Relaxed structures from a DFT study of these cases:
- an O vacancy with added N near the interface of amorphous Al2O3 on bixbyite In2O3(001)
- an O vacancy near the interface of amorphous Al2O3 on bixbyite In2O3(001)

They can include metastable forms and reference structures, such as a clean host or a free molecule. Learned potentials proposed many of the starting structures, and made any amorphous part.

A periodic cell (Al44In48NO137, charge +2, net moment 1 μB), relaxed in r2SCAN:
230
Lattice="10.1571 0 0 0 10.1571 0 0 0 26.5713" pbc="T T T"
O 6.503 4.053 0.103
O 1.96 4.531 0.27
O 3.878 9.488 0.327
In 2.681 7.785 0.938
In 7.874 2.706 1.105
In 0.08 4.974 1.072
In 7.597 7.767 1.131
In 0.213 9.845 1.052
In 5.29 0.581 1.234
In 2.706 2.795 1.22
In 5.344 5.442 1.244
O 9.313 1.25 2.089
O 1.199 6.448 2.128
O 6.306 9.108 2.131
O 4.205 4.04 2.222
O 4.004 6.802 2.327
O 1.718 9.178 2.401
O 3.664 1.346 2.537
O 8.741 4.139 2.478
O 6.79 6.346 2.519
O 9.071 8.669 2.459
O 6.506 1.751 2.616
O 1.376 3.635 2.678
In 7.825 0.129 3.307
In 2.656 5.251 3.292
In 0.477 7.768 3.628
In 4.918 2.682 3.746
In 9.978 2.675 3.664
In 5.517 7.763 3.652
In 2.665 0.158 3.971
In 7.789 5.226 4.044
O 1.347 1.7 4.828
O 6.442 3.674 4.837
O 9.109 6.812 4.797
O 4.009 8.731 4.753
O 8.741 1.265 4.873
O 3.655 4.142 4.904
O 1.731 6.352 4.869
O 6.795 9.197 4.854
O 6.322 6.439 5.237
O 1.25 9.108 5.203
O 4.108 1.338 5.277
O 9.202 4.027 5.257
In 0.154 0.491 6.204
In 2.687 2.701 6.202
In 7.78 2.689 6.215
In 5.222 4.893 6.22
In 0.162 5.58 6.187
In 2.674 7.775 6.182
In 7.758 7.78 6.188
In 5.238 9.967 6.186
O 6.343 1.352 7.217
O 1.257 4.039 7.2
O 4.101 6.434 7.178
O 9.185 9.121 7.184
O 3.653 9.196 7.539
O 1.717 1.279 7.581
O 6.798 4.109 7.576
O 8.737 6.352 7.551
O 1.345 6.813 7.632
O 6.426 8.752 7.628
O 9.106 1.726 7.659
O 4.026 3.653 7.679
In 7.758 0.163 8.4
In 2.676 5.233 8.38
In 0.496 2.694 8.742
In 4.872 7.784 8.703
In 9.954 7.773 8.716
In 5.582 2.689 8.762
In 2.702 0.16 9.072
In 7.784 5.226 9.072
O 6.416 6.81 9.819
O 4.05 1.707 9.923
O 9.117 3.64 9.922
O 3.623 6.366 9.925
O 1.33 8.753 9.862
O 8.728 9.207 9.946
O 6.808 1.252 10.028
O 1.718 4.128 9.972
O 1.274 1.352 10.349
O 6.39 4.029 10.338
O 9.191 6.428 10.332
O 4.115 9.127 10.33
In 5.218 5.583 11.185
In 2.663 7.795 11.232
In 7.742 7.789 11.231
In 5.213 0.495 11.334
In 2.702 2.68 11.271
In 7.776 2.697 11.324
In 0.141 4.869 11.271
In 0.145 9.976 11.26
O 4.139 4.03 12.152
O 1.2 6.418 12.33
O 6.326 9.109 12.333
O 9.231 1.373 12.356
O 6.784 6.352 12.542
O 4 6.837 12.617
O 1.693 9.155 12.645
O 1.387 3.634 12.719
O 9.105 8.771 12.666
O 3.658 1.285 12.798
O 6.436 1.75 12.819
O 8.802 4.091 12.754
In 7.785 0.137 13.425
In 2.705 5.285 13.351
In 4.857 2.807 13.816
In 0.421 7.726 13.815
In 5.511 7.655 13.792
In 10.145 2.65 13.871
In 7.818 5.341 14.084
In 2.659 0.004 14.197
O 3.694 4.234 14.804
O 8.793 7.062 14.82
O 4.221 8.943 14.92
O 1.309 1.418 15.142
O 6.576 3.475 15.095
O 6.844 9.23 15.112
O 8.829 1.153 15.154
O 6.132 6.138 15.192
O 2.093 6.37 15.195
O 1.142 8.935 15.427
O 9.163 3.835 15.539
O 4.424 1.321 15.627
Al 7.918 2.547 15.836
Al 5.33 9.867 15.903
Al 7.974 8.121 16.013
Al 0.084 0.15 16.127
Al 6.038 4.769 16.285
Al 2.994 5.005 16.274
O 1.473 3.983 16.38
N 3.772 1.879 16.733
Al 1.615 7.302 16.681
Al 1.864 2.26 16.785
Al 10.064 4.753 16.845
O 9.149 9.091 16.923
O 4.58 4.341 17.114
O 0.016 6.511 17.141
O 7.338 2.102 17.424
O 7.5 4.838 17.375
O 7.053 7.576 17.388
O 0.658 1.115 17.536
O 2.742 6.168 17.633
O 5.639 9.884 17.579
O 1.422 8.519 18.014
Al 4.162 3.168 18.421
O 9.718 3.928 18.427
Al 9.84 8.145 18.401
O 2.372 2.891 18.478
Al 7.569 6.253 18.454
Al 7.987 3.312 18.638
Al 6.533 0.894 18.658
Al 5.886 8.316 18.673
O 4.148 8.02 18.937
Al 0.782 0.732 19.297
Al 2.606 8.724 19.335
O 5.057 1.868 19.377
Al 1.069 3.622 19.448
Al 3.299 6.193 19.395
O 6.237 6.685 19.476
O 8.9 6.95 19.462
O 4.234 4.545 19.614
O 6.864 9.537 19.622
O 9.747 9.56 19.616
O 2.489 0.291 19.709
O 6.869 4.083 19.713
O 7.756 1.748 19.816
O 0.319 2.189 20.216
O 1.862 4.933 20.274
O 2.085 7.355 20.288
Al 5.895 5.39 20.644
Al 8.284 9.764 20.703
Al 3.97 1.032 20.765
Al 6.438 2.662 20.881
O 4.267 6.297 21.18
Al 8.565 6.76 21.284
Al 3.665 4.229 21.382
O 3.096 2.471 21.496
Al 9.269 2.308 21.597
O 5.591 1.244 21.697
Al 1.661 6.198 21.665
O 3.746 9.524 21.749
O 5.414 3.976 21.786
O 7.279 5.705 21.78
O 7.91 8.356 21.803
O 9.114 0.569 21.999
O 10.051 6.119 22.015
O 7.748 2.997 22.05
Al 3.99 7.745 22.192
O 0.157 3.413 22.515
O 2.506 4.685 22.681
Al 1.839 2.872 22.827
O 1.466 0.984 22.91
O 2.4 7.384 22.858
Al 6.937 4.251 23.097
Al 2.923 0.023 23.178
Al 10.143 0.095 23.394
Al 9.959 4.968 23.43
Al 6.944 8.288 23.359
Al 5.745 1.199 23.456
O 5.222 7.745 23.476
O 0.1 8.591 23.938
O 6.907 10.026 23.967
O 4.109 0.952 24.082
O 6.178 2.743 24.144
O 8.432 4.667 24.178
O 6.121 5.398 24.181
O 7.954 7.368 24.439
Al 1.759 7.734 24.544
O 1.667 3.163 24.601
O 0.864 5.893 24.563
O 2.497 9.382 24.638
O 9.484 1.082 24.763
Al 4.833 6.373 24.895
Al 2.336 4.89 25.16
O 4.115 4.603 25.319
Al 7.488 5.786 25.284
Al 7.925 0.366 25.37
O 3.139 6.832 25.441
Al 9.45 7.782 25.391
Al 0.472 2.266 25.571
Al 5.284 3.288 25.562
Al 3.239 0.495 25.732
O 6.024 6.756 26.291
O 0.884 8.093 26.309
O 8.614 9.163 26.299
O 4.231 2.022 26.415
O 1.597 1.183 26.519
O 6.942 1.192 26.508
O 8.797 6.35 26.548
O 9.594 3.239 26.555

A periodic cell (Al44In48NO137, charge +1, net moment 2 μB), relaxed in r2SCAN:
230
Lattice="10.1571 0 0 0 10.1571 0 0 0 26.5713" pbc="T T T"
O 6.493 4.054 0.109
O 1.961 4.536 0.267
O 3.877 9.491 0.333
In 2.676 7.787 0.944
In 7.873 2.712 1.107
In 0.081 4.979 1.071
In 7.599 7.772 1.135
In 0.211 9.849 1.056
In 5.289 0.586 1.237
In 2.704 2.802 1.228
In 5.343 5.448 1.247
O 9.311 1.256 2.082
O 1.198 6.452 2.129
O 6.305 9.11 2.127
O 4.203 4.045 2.221
O 4.004 6.805 2.326
O 1.718 9.181 2.402
O 3.661 1.349 2.537
O 8.741 4.147 2.472
O 6.792 6.35 2.515
O 9.073 8.673 2.459
O 6.505 1.753 2.614
O 1.37 3.644 2.675
In 7.823 0.132 3.311
In 2.656 5.254 3.301
In 0.478 7.771 3.638
In 9.978 2.679 3.669
In 5.519 7.765 3.658
In 4.916 2.684 3.751
In 2.666 0.158 3.978
In 7.789 5.228 4.047
O 1.348 1.702 4.823
O 6.444 3.678 4.82
O 9.108 6.812 4.792
O 4.005 8.727 4.752
O 6.794 9.194 4.847
O 8.745 1.268 4.861
O 3.655 4.141 4.899
O 1.729 6.357 4.87
O 6.319 6.439 5.229
O 1.253 9.109 5.202
O 4.103 1.334 5.27
O 9.206 4.03 5.25
In 0.156 0.492 6.209
In 2.687 2.7 6.208
In 7.78 2.69 6.215
In 5.222 4.894 6.224
In 0.161 5.582 6.201
In 2.674 7.774 6.199
In 7.758 7.777 6.194
In 5.232 9.962 6.194
O 6.344 1.351 7.179
O 1.264 4.04 7.195
O 4.1 6.432 7.181
O 9.19 9.113 7.175
O 8.735 6.354 7.543
O 3.649 9.195 7.542
O 1.724 1.271 7.577
O 9.117 1.719 7.637
O 6.798 4.112 7.55
O 1.342 6.811 7.638
O 6.418 8.742 7.619
O 4.025 3.65 7.667
In 7.762 0.153 8.391
In 2.679 5.228 8.405
In 0.507 2.688 8.745
In 4.87 7.78 8.727
In 9.954 7.775 8.74
In 5.573 2.679 8.754
In 2.69 0.152 9.092
In 7.776 5.231 9.067
O 6.418 6.809 9.829
O 6.797 1.25 9.949
O 4.029 1.708 9.928
O 9.122 3.65 9.858
O 3.63 6.364 9.932
O 1.332 8.745 9.885
O 8.731 9.202 9.943
O 1.724 4.112 9.978
O 6.377 4.035 10.288
O 9.197 6.423 10.321
O 4.104 9.126 10.327
O 1.26 1.344 10.351
In 5.231 5.561 11.213
In 5.209 0.503 11.321
In 2.683 2.655 11.326
In 7.795 2.692 11.258
In 0.141 4.862 11.276
In 2.672 7.791 11.269
In 7.746 7.772 11.255
In 0.137 9.979 11.298
O 4.144 4.002 12.163
O 1.216 6.411 12.336
O 6.309 9.101 12.286
O 9.207 1.363 12.37
O 6.444 1.789 12.639
O 8.76 4.101 12.634
O 6.803 6.323 12.573
O 4.007 6.802 12.622
O 1.36 3.624 12.74
O 9.094 8.765 12.666
O 1.699 9.162 12.673
O 3.643 1.276 12.846
In 7.714 0.131 13.411
In 2.709 5.242 13.363
In 4.923 2.747 13.824
In 5.526 7.618 13.809
In 0.423 7.728 13.81
In 10.002 2.727 13.905
In 7.871 5.291 14.133
In 2.639 0.004 14.278
O 3.758 4.215 14.816
O 8.862 7.025 14.827
O 4.229 8.921 14.889
O 6.873 9.017 15.027
O 1.101 1.433 15.128
O 6.677 3.596 15.063
O 8.688 1.127 15.179
O 5.803 1.266 15.205
O 2.121 6.331 15.224
O 9.293 4.14 15.346
O 6.112 6.159 15.252
O 1.125 8.925 15.453
Al 7.27 2.055 15.762
Al 5.402 9.845 15.799
Al 8.003 8.053 15.983
Al 0 0.174 16.107
N 3.295 1.213 16.178
Al 6.023 4.757 16.271
Al 3.025 4.968 16.273
O 1.532 3.957 16.416
Al 10.128 4.807 16.74
Al 1.654 7.322 16.677
Al 1.783 2.227 16.799
O 9.128 9.078 16.917
O 4.604 4.121 17.117
O 0.063 6.54 17.176
O 7.466 4.867 17.395
O 7.072 7.586 17.383
O 7.28 2.069 17.523
O 5.609 9.843 17.521
O 0.59 1.106 17.558
O 2.823 6.15 17.634
O 1.436 8.522 18.032
O 9.733 3.949 18.335
Al 7.974 3.441 18.444
Al 7.588 6.299 18.434
Al 9.841 8.155 18.383
O 2.402 2.843 18.473
Al 4.142 3.233 18.567
Al 5.843 8.279 18.61
Al 6.465 0.82 18.683
O 4.122 8.014 18.979
Al 0.721 0.726 19.307
O 4.954 1.799 19.323
Al 1.056 3.635 19.398
Al 3.324 6.24 19.408
O 6.193 6.602 19.406
Al 2.582 8.742 19.36
O 8.897 6.959 19.464
O 6.765 9.434 19.613
O 9.7 9.558 19.611
O 6.888 3.934 19.712
O 4.256 4.587 19.666
O 2.428 0.297 19.756
O 7.681 1.482 19.983
O 0.28 2.222 20.19
O 1.851 4.926 20.266
O 2.085 7.356 20.308
Al 5.924 5.342 20.617
Al 8.195 9.867 20.662
Al 3.923 1.035 20.767
Al 6.495 2.593 20.917
O 4.281 6.292 21.218
Al 8.562 6.81 21.276
Al 3.692 4.266 21.439
O 3.094 2.505 21.502
Al 9.285 2.301 21.611
O 5.536 1.253 21.712
O 7.304 5.696 21.733
Al 1.651 6.201 21.659
O 5.445 3.965 21.792
O 7.881 8.398 21.795
O 3.729 9.525 21.759
O 9.149 0.566 22.012
O 10.044 6.144 22.02
O 7.766 2.979 22.092
Al 3.987 7.75 22.201
O 0.162 3.425 22.526
O 2.502 4.702 22.704
Al 1.84 2.883 22.831
O 1.478 0.997 22.923
O 2.396 7.384 22.867
Al 6.935 4.258 23.092
Al 2.922 0.021 23.193
Al 6.937 8.318 23.349
Al 10.152 0.095 23.395
Al 9.951 4.985 23.423
Al 5.726 1.211 23.467
O 5.214 7.772 23.491
O 0.104 8.593 23.945
O 6.9 10.05 23.971
O 4.101 0.952 24.103
O 6.164 2.755 24.151
O 8.424 4.687 24.174
O 6.118 5.422 24.159
O 7.947 7.392 24.431
Al 1.753 7.734 24.548
O 1.678 3.163 24.608
O 0.858 5.895 24.568
O 2.489 9.383 24.651
O 9.492 1.082 24.77
Al 4.831 6.386 24.892
Al 2.336 4.893 25.156
O 4.118 4.612 25.314
Al 7.48 5.812 25.269
Al 7.925 0.379 25.37
O 3.135 6.836 25.446
Al 9.444 7.795 25.391
Al 0.475 2.271 25.573
Al 5.276 3.291 25.573
Al 3.232 0.498 25.744
O 6.022 6.759 26.286
O 0.877 8.096 26.316
O 8.608 9.173 26.3
O 4.226 2.027 26.423
O 1.596 1.188 26.526
O 6.939 1.202 26.506
O 9.593 3.248 26.549
O 8.792 6.361 26.538

A periodic cell (Al44In48NO137, net moment 1 μB), relaxed in r2SCAN:
230
Lattice="10.1571 0 0 0 10.1571 0 0 0 26.5713" pbc="T T T"
O 6.493 4.03 0.115
O 1.959 4.517 0.253
O 3.878 9.47 0.343
In 2.676 7.764 0.935
In 7.877 2.694 1.107
In 0.084 4.962 1.062
In 7.596 7.75 1.128
In 0.211 9.825 1.052
In 5.288 0.574 1.241
In 2.705 2.79 1.22
In 5.338 5.434 1.238
O 9.316 1.239 2.085
O 1.196 6.435 2.133
O 6.309 9.097 2.126
O 4.199 4.035 2.221
O 4.003 6.794 2.326
O 1.719 9.168 2.403
O 3.662 1.342 2.539
O 8.741 4.136 2.471
O 6.786 6.337 2.513
O 9.071 8.656 2.459
O 6.504 1.743 2.618
O 1.372 3.634 2.67
In 7.828 0.124 3.312
In 2.653 5.248 3.304
In 0.482 7.765 3.639
In 9.976 2.677 3.669
In 5.516 7.763 3.657
In 4.918 2.683 3.753
In 2.661 0.159 3.979
In 7.793 5.23 4.046
O 4.004 8.731 4.749
O 1.35 1.71 4.825
O 6.444 3.687 4.82
O 9.107 6.816 4.794
O 6.791 9.198 4.845
O 8.742 1.275 4.86
O 3.659 4.148 4.899
O 1.733 6.363 4.874
O 6.32 6.447 5.228
O 1.25 9.117 5.202
O 4.098 1.343 5.27
O 9.21 4.038 5.251
In 0.156 0.505 6.214
In 2.688 2.715 6.215
In 7.78 2.705 6.22
In 5.223 4.909 6.231
In 0.16 5.594 6.212
In 2.673 7.787 6.207
In 7.757 7.789 6.198
In 5.231 9.976 6.196
O 6.338 1.375 7.175
O 1.272 4.059 7.198
O 4.103 6.451 7.193
O 9.185 9.13 7.169
O 8.734 6.372 7.546
O 3.644 9.218 7.536
O 1.721 1.293 7.576
O 9.12 1.74 7.635
O 6.804 4.139 7.552
O 1.341 6.827 7.643
O 6.414 8.763 7.614
O 4.028 3.674 7.667
In 7.755 0.179 8.391
In 2.688 5.255 8.425
In 4.868 7.811 8.741
In 0.505 2.716 8.754
In 5.581 2.723 8.771
In 9.95 7.796 8.751
In 2.684 0.182 9.098
In 7.773 5.266 9.086
O 6.422 6.852 9.832
O 6.804 1.3 9.937
O 4.024 1.754 9.925
O 9.124 3.681 9.86
O 1.329 8.775 9.872
O 8.72 9.229 9.929
O 1.72 4.146 9.978
O 3.642 6.397 9.962
O 6.378 4.088 10.302
O 9.196 6.454 10.329
O 4.095 9.17 10.312
O 1.259 1.381 10.352
In 5.207 0.555 11.314
In 2.689 2.708 11.336
In 7.803 2.735 11.274
In 0.141 4.894 11.297
In 5.261 5.64 11.279
In 2.682 7.829 11.277
In 7.729 7.816 11.28
In 0.111 10.017 11.285
O 4.148 4.072 12.159
O 6.282 9.164 12.248
O 1.238 6.444 12.333
O 9.198 1.392 12.387
O 6.434 1.847 12.62
O 8.764 4.138 12.643
O 6.803 6.396 12.605
O 9.095 8.793 12.641
O 1.673 9.194 12.625
O 1.361 3.663 12.742
O 4.029 6.924 12.7
O 3.638 1.332 12.837
In 7.68 0.163 13.441
In 2.736 5.296 13.379
In 4.952 2.789 13.835
In 0.394 7.75 13.794
In 10.028 2.746 13.938
In 5.509 7.802 13.946
In 7.868 5.331 14.143
In 2.558 0.057 14.202
O 3.74 4.196 14.801
O 8.919 6.998 14.868
O 6.994 8.984 14.896
O 1.205 1.448 15.132
O 6.709 3.618 15.089
O 4.145 9.185 15.055
O 8.749 1.179 15.196
O 5.863 1.264 15.163
O 6.081 6.183 15.237
O 2.171 6.346 15.233
O 9.33 4.164 15.351
O 1.107 8.946 15.412
Al 7.298 2.054 15.781
Al 8.02 8.095 15.962
Al 0.023 0.191 16.107
Al 4.853 0.231 16.15
Al 6.043 4.802 16.277
Al 3.065 4.971 16.284
O 1.579 3.946 16.44
Al 0.022 4.802 16.749
Al 1.677 7.313 16.683
N 3.68 1.59 16.771
Al 1.892 2.2 16.808
O 9.153 9.094 16.925
O 4.622 4.231 17.111
O 0.096 6.537 17.194
O 7.49 4.879 17.387
O 7.104 7.588 17.363
O 0.642 1.096 17.542
O 7.313 2.058 17.548
O 2.823 6.156 17.641
O 5.665 9.853 17.579
O 1.467 8.528 18.015
O 9.741 3.965 18.347
Al 4.118 3.042 18.375
Al 7.992 3.465 18.421
Al 7.622 6.311 18.415
Al 9.869 8.158 18.375
O 2.337 2.829 18.556
Al 5.876 8.271 18.585
Al 6.533 0.789 18.734
O 4.157 8.001 18.971
Al 0.771 0.729 19.29
O 5.037 1.785 19.405
Al 1.032 3.62 19.427
Al 3.377 6.181 19.384
O 6.21 6.562 19.377
Al 2.609 8.705 19.352
O 8.917 6.957 19.466
O 4.253 4.473 19.596
O 6.832 9.373 19.623
O 9.754 9.547 19.62
O 6.935 3.894 19.719
O 2.469 0.265 19.753
O 7.718 1.426 20.041
O 0.26 2.192 20.196
O 1.866 4.878 20.311
O 2.113 7.315 20.295
Al 5.921 5.269 20.559
Al 8.242 9.819 20.674
Al 3.947 0.998 20.771
Al 6.461 2.543 20.898
O 4.287 6.238 21.163
Al 8.558 6.765 21.265
Al 3.66 4.193 21.36
O 3.089 2.436 21.521
Al 9.243 2.252 21.589
Al 1.662 6.163 21.647
O 5.541 1.194 21.746
O 7.288 5.659 21.718
O 5.427 3.921 21.768
O 7.907 8.354 21.812
O 3.736 9.476 21.763
O 9.159 0.522 22.039
O 10.047 6.103 22.009
O 7.736 2.935 22.098
Al 3.994 7.696 22.16
O 0.146 3.37 22.526
O 2.521 4.648 22.71
Al 1.836 2.84 22.825
O 2.412 7.334 22.86
O 1.49 0.953 22.95
Al 6.918 4.232 23.062
Al 2.939 10.136 23.195
Al 6.941 8.28 23.343
Al 0.009 0.06 23.407
Al 9.949 4.94 23.405
Al 5.735 1.175 23.483
O 5.218 7.721 23.467
O 0.114 8.552 23.951
O 6.9 10.006 23.989
O 4.112 0.904 24.124
O 6.162 2.722 24.164
O 8.421 4.658 24.161
O 6.114 5.381 24.162
O 7.946 7.359 24.437
Al 1.76 7.694 24.535
O 1.675 3.125 24.608
O 0.856 5.859 24.559
O 2.494 9.342 24.656
O 9.498 1.04 24.79
Al 4.829 6.359 24.877
Al 2.335 4.85 25.128
O 4.117 4.587 25.327
Al 7.482 5.775 25.258
Al 7.928 0.342 25.376
O 3.139 6.812 25.443
Al 9.449 7.755 25.389
Al 0.475 2.239 25.573
Al 5.277 3.271 25.572
Al 3.233 0.466 25.743
O 6.02 6.736 26.279
O 0.876 8.063 26.324
O 8.612 9.135 26.303
O 4.229 2.006 26.429
O 1.599 1.161 26.531
O 6.952 1.168 26.52
O 8.79 6.327 26.54
O 9.597 3.22 26.551

A periodic cell (Al44In48NO137, charge +3, net moment 2 μB), relaxed in r2SCAN:
230
Lattice="10.1571 0 0 0 10.1571 0 0 0 26.5713" pbc="T T T"
O 6.701 4.135 0.051
O 2.119 4.545 0.154
O 3.899 9.359 0.3
In 0.184 4.954 0.996
In 2.636 7.735 0.966
In 0.215 9.808 1.065
In 7.953 2.721 1.161
In 2.753 2.773 1.171
In 5.3 5.409 1.161
In 7.622 7.723 1.172
In 5.261 0.504 1.28
O 9.32 1.234 2.076
O 1.216 6.417 2.107
O 6.328 9.082 2.134
O 4.259 3.981 2.191
O 3.999 6.754 2.303
O 1.721 9.14 2.405
O 3.668 1.306 2.537
O 8.819 4.157 2.475
O 6.761 6.291 2.491
O 9.089 8.647 2.463
O 6.526 1.724 2.579
O 1.408 3.621 2.59
In 7.842 0.115 3.327
In 2.687 5.213 3.291
In 0.492 7.737 3.643
In 4.941 2.652 3.747
In 10.022 2.683 3.664
In 5.521 7.718 3.651
In 2.672 0.136 3.982
In 7.802 5.21 4.029
O 4.019 8.704 4.737
O 1.369 1.7 4.814
O 6.463 3.653 4.821
O 1.743 6.331 4.849
O 9.115 6.796 4.788
O 6.802 9.175 4.843
O 8.768 1.264 4.858
O 3.675 4.117 4.882
O 9.223 4.016 5.246
O 6.338 6.418 5.223
O 1.261 9.097 5.199
O 4.122 1.318 5.27
In 0.168 0.485 6.207
In 2.706 2.688 6.208
In 7.798 2.682 6.215
In 5.239 4.878 6.217
In 0.169 5.568 6.192
In 2.687 7.759 6.182
In 7.769 7.766 6.19
In 5.251 9.95 6.187
O 6.356 1.344 7.206
O 1.274 4.029 7.193
O 4.114 6.422 7.168
O 9.193 9.115 7.174
O 8.747 6.344 7.546
O 3.661 9.189 7.528
O 1.728 1.272 7.571
O 6.813 4.103 7.568
O 1.353 6.804 7.621
O 6.435 8.741 7.62
O 9.121 1.721 7.652
O 4.042 3.646 7.665
In 7.765 0.159 8.399
In 2.689 5.227 8.38
In 0.504 2.694 8.744
In 4.878 7.78 8.703
In 9.964 7.77 8.714
In 5.595 2.684 8.761
In 2.712 0.159 9.068
In 7.789 5.227 9.073
O 6.422 6.811 9.816
O 4.055 1.713 9.92
O 9.124 3.643 9.923
O 3.629 6.37 9.919
O 1.337 8.756 9.853
O 8.737 9.208 9.938
O 6.816 1.256 10.022
O 1.723 4.132 9.968
O 1.282 1.356 10.341
O 6.392 4.034 10.334
O 9.196 6.431 10.328
O 4.121 9.132 10.322
In 5.223 5.589 11.186
In 2.668 7.803 11.229
In 7.744 7.797 11.227
In 5.215 0.504 11.332
In 2.705 2.686 11.271
In 7.779 2.706 11.324
In 0.147 4.876 11.271
In 0.148 9.985 11.254
O 4.138 4.042 12.155
O 1.203 6.429 12.324
O 6.328 9.121 12.326
O 9.237 1.387 12.353
O 6.785 6.365 12.543
O 4.002 6.847 12.613
O 1.694 9.171 12.637
O 1.392 3.644 12.723
O 9.103 8.783 12.66
O 3.658 1.304 12.802
O 6.433 1.765 12.814
O 8.805 4.104 12.767
In 7.787 0.156 13.413
In 2.705 5.298 13.351
In 4.856 2.828 13.815
In 0.423 7.743 13.804
In 5.507 7.672 13.786
In 10.141 2.669 13.876
In 7.824 5.366 14.086
In 2.641 0.035 14.195
O 3.721 4.281 14.817
O 8.8 7.083 14.832
O 4.211 8.972 14.905
O 6.577 3.477 15.103
O 6.832 9.263 15.099
O 8.825 1.174 15.153
O 1.302 1.453 15.167
O 6.138 6.153 15.196
O 2.072 6.393 15.192
O 1.127 8.965 15.416
O 4.375 1.356 15.647
O 9.179 3.852 15.576
Al 7.927 2.568 15.847
Al 5.314 9.909 15.876
Al 7.964 8.159 15.993
Al 0.079 0.186 16.131
Al 6.029 4.772 16.276
Al 3.004 5.051 16.276
O 1.488 4.033 16.42
Al 1.611 7.349 16.662
N 3.743 1.914 16.762
Al 1.841 2.306 16.817
Al 10.072 4.782 16.884
O 9.13 9.125 16.918
O 4.581 4.373 17.144
O 0.03 6.545 17.182
O 7.354 2.126 17.443
O 7.499 4.848 17.376
O 7.042 7.611 17.369
O 0.62 1.17 17.556
O 2.806 6.254 17.616
O 5.625 9.922 17.553
O 1.393 8.594 17.968
Al 4.132 3.213 18.448
Al 7.53 6.275 18.42
Al 9.812 8.176 18.381
O 2.341 2.946 18.537
O 9.731 3.985 18.496
Al 6.507 0.924 18.64
Al 5.89 8.365 18.629
Al 7.996 3.34 18.651
O 4.149 8.115 18.942
Al 0.742 0.774 19.311
Al 3.512 6.347 19.33
Al 2.57 8.782 19.269
O 5.035 1.901 19.383
O 6.143 6.661 19.399
O 8.829 6.986 19.455
Al 1.064 3.643 19.561
O 4.168 4.602 19.645
O 6.839 9.553 19.597
O 9.728 9.584 19.625
O 2.455 0.323 19.706
O 6.846 4.087 19.715
O 7.724 1.718 19.835
O 2.054 7.323 20.121
O 0.279 2.206 20.273
O 1.814 4.813 20.646
Al 5.841 5.379 20.622
Al 8.243 9.87 20.675
Al 3.939 1.053 20.755
Al 6.428 2.662 20.875
O 4.271 6.359 21.168
Al 8.443 6.813 21.257
O 3.062 2.452 21.505
Al 3.588 4.252 21.47
Al 1.47 6.376 21.493
O 5.576 1.234 21.687
Al 9.291 2.348 21.692
O 3.706 9.514 21.73
O 5.384 3.975 21.774
O 7.154 5.783 21.81
O 7.873 8.427 21.783
O 9.077 0.604 22.032
O 7.75 3.065 22.029
O 9.928 6.16 21.984
Al 3.952 7.76 22.181
O 0.2 3.424 22.632
O 2.314 7.349 22.748
O 1.438 0.933 22.927
Al 1.897 2.811 22.931
Al 6.824 4.256 23.082
O 2.808 4.468 23.074
Al 2.894 10.146 23.172
Al 6.969 8.34 23.343
Al 10.104 0.068 23.399
Al 5.708 1.181 23.435
Al 9.871 4.992 23.421
O 5.221 7.836 23.457
O 0.044 8.557 23.934
O 6.893 10.046 23.987
O 4.09 0.895 24.089
O 6.176 2.723 24.106
O 8.31 4.704 24.143
O 5.904 5.353 24.26
O 0.863 5.826 24.5
O 7.864 7.335 24.451
Al 1.712 7.624 24.5
O 2.519 9.259 24.598
O 1.743 2.986 24.698
O 9.471 1.056 24.783
Al 2.477 4.783 24.946
Al 4.912 6.691 24.868
O 3.185 6.679 25.251
Al 7.892 0.41 25.386
Al 7.42 5.696 25.38
Al 9.382 7.777 25.389
Al 0.498 2.173 25.602
O 4.295 4.382 25.595
Al 3.235 0.383 25.729
Al 5.542 3.011 25.72
O 6.021 6.82 26.305
O 0.879 8.014 26.271
O 8.567 9.187 26.314
O 6.861 1.383 26.404
O 1.604 1.063 26.544
O 4.266 1.879 26.454
O 8.794 6.337 26.536
O 9.662 3.221 26.552
